Relaxed crystal structures

BaAl2Si2 (I4/mmm), relaxed in r2SCAN+rVV10:
{"group": "I4/mmm", "cell": {"a": 4.151, "c": 13.158}, "sites": [["Ba", "2a", 0, 0, 0], ["Al", "4d", 0, 0.5, 0.25], ["Si", "4e", 0, 0, 0.3609]]}

CaLa2Si2 (P4/mbm), relaxed in r2SCAN+rVV10:
{"group": "P4/mbm", "cell": {"a": 7.788, "c": 4.52}, "sites": [["La", "4h", 0.1784, 0.6784, 0.5], ["Ca", "2a", 0, 0, 0], ["Si", "4g", 0.3904, 0.8904, 0]]}

Li3RhSi (R3m), relaxed in r2SCAN+rVV10:
{"group": "R3m", "cell": {"a": 4.069, "c": 13.948}, "sites": [["Rh", "3a", 0, 0, 0.186], ["Si", "3a", 0, 0, 0.8237], ["Li", "3a", 0, 0, 0.0032], ["Li", "3a", 0, 0, 0.4094], ["Li", "3a", 0, 0, 0.6038]]}

Li3RhSi (Cmcm), relaxed in r2SCAN+rVV10:
{"group": "Cmcm", "cell": {"a": 4.09, "b": 17.2, "c": 4.089}, "sites": [["Rh", "4c", 0, 0.7503, 0.25], ["Si", "4c", 0, 0.326, 0.25], ["Li", "4c", 0, 0.1606, 0.25], ["Li", "4c", 0, 0.935, 0.25], ["Li", "4c", 0, 0.5621, 0.25]]}

Li3RhSi (R-3m), relaxed in r2SCAN+rVV10:
{"group": "R-3m", "cell": {"a": 4.095, "c": 27.566}, "sites": [["Li", "3a", 0, 0, 0], ["Rh", "6c", 0, 0, 0.0903], ["Li", "6c", 0, 0, 0.1987], ["Li", "6c", 0, 0, 0.2952], ["Si", "6c", 0, 0, 0.4093], ["Li", "3b", 0, 0, 0.5]]}

Li2MgRuSi (R3m), relaxed in r2SCAN+rVV10:
{"group": "R3m", "cell": {"a": 4.135, "c": 14.278}, "sites": [["Ru", "3a", 0, 0, 0.186], ["Si", "3a", 0, 0, 0.8287], ["Li", "3a", 0, 0, -0.0051], ["Mg", "3a", 0, 0, 0.4019], ["Li", "3a", 0, 0, 0.6037]]}

LiLa4AlSi4 (P4/m), relaxed in r2SCAN+rVV10:
{"group": "P4/m", "cell": {"a": 7.335, "c": 4.523}, "sites": [["La", "4k", 0.1769, 0.6822, 0.5], ["Al", "1a", 0, 0, 0], ["Li", "1c", 0.5, 0.5, 0], ["Si", "4j", 0.3817, 0.8864, 0]]}

La8Mg3Al2Si7 (Pm), relaxed in r2SCAN+rVV10:
{"group": "Pm", "cell": {"a": 10.504, "b": 4.541, "c": 10.582, "beta": 90.37}, "sites": [["Al", "1a", 0.004, 0, 0.002], ["Mg", "1a", 0.4974, 0, 0.5042], ["Mg", "1a", 0.4997, 0, 1.0024], ["Mg", "1a", 0.001, 0, 0.5037], ["Si", "1a", 0.6348, 0, 0.2517], ["Si", "1a", 0.1362, 0, 0.7546], ["Si", "1a", 0.3653, 0, 0.7537], ["Si", "1a", 0.8615, 0, 0.2515], ["Al", "1a", 0.2428, 0, 0.1349], ["Si", "1a", 0.7532, 0, 0.6409], ["Si", "1a", 0.7571, 0, 0.8684], ["Si", "1a", 0.245, 0, 0.3711], ["La", "1b", 0.4287, 0.5, 0.2544], ["La", "1b", 0.9324, 0.5, 0.7561], ["La", "1b", 0.574, 0.5, 0.753], ["La", "1b", 0.0633, 0.5, 0.2499], ["La", "1b", 0.2465, 0.5, 0.9271], ["La", "1b", 0.7493, 0.5, 0.4316], ["La", "1b", 0.7543, 0.5, 0.0717], ["La", "1b", 0.2494, 0.5, 0.5749]]}

Li3RhSi (R-3m), relaxed in r2SCAN+rVV10:
{"group": "R-3m", "cell": {"a": 4.119, "c": 28.722}, "sites": [["Li", "3a", 0, 0, 0], ["Li", "6c", 0, 0, 0.0874], ["Li", "6c", 0, 0, 0.2106], ["Rh", "6c", 0, 0, 0.301], ["Si", "6c", 0, 0, 0.385], ["Li", "3b", 0, 0, 0.5]]}

La4MgZnSi4 (P4/m), relaxed in r2SCAN+rVV10:
{"group": "P4/m", "cell": {"a": 7.426, "c": 4.471}, "sites": [["La", "4k", 0.1756, 0.6864, 0.5], ["Zn", "1a", 0, 0, 0], ["Mg", "1c", 0.5, 0.5, 0], ["Si", "4j", 0.3884, 0.8847, 0]]}

Li10Pd3Si2 (Cm), relaxed in r2SCAN+rVV10:
{"group": "Cm", "cell": {"a": 7.321, "b": 12.92, "c": 5.029, "beta": 116.45}, "sites": [["Li", "2a", 0, 0, 0], ["Li", "2a", 0.1789, 0, 0.5606], ["Li", "2a", 0.4033, 0, 0.2351], ["Li", "2a", 0.6025, 0, 0.8067], ["Li", "4b", -0.0226, 0.3287, -0.0259], ["Li", "4b", 0.0702, 0.1695, 0.7556], ["Li", "4b", 0.3794, 0.3357, 0.1767], ["Pd", "2a", 0.7853, 0, 0.4381], ["Pd", "4b", 0.3005, 0.1771, 0.4102], ["Si", "4b", 0.1644, 0.3337, 0.5329]]}

Li3PdSi (P213), relaxed in r2SCAN+rVV10:
{"group": "P2_13", "cell": {"a": 6.564}, "sites": [["Li", "12b", 0.1263, 0.2005, 0.452], ["Pd", "4a", 0.682, 0.682, 0.682], ["Si", "4a", 0.0625, 0.0625, 0.0625]]}
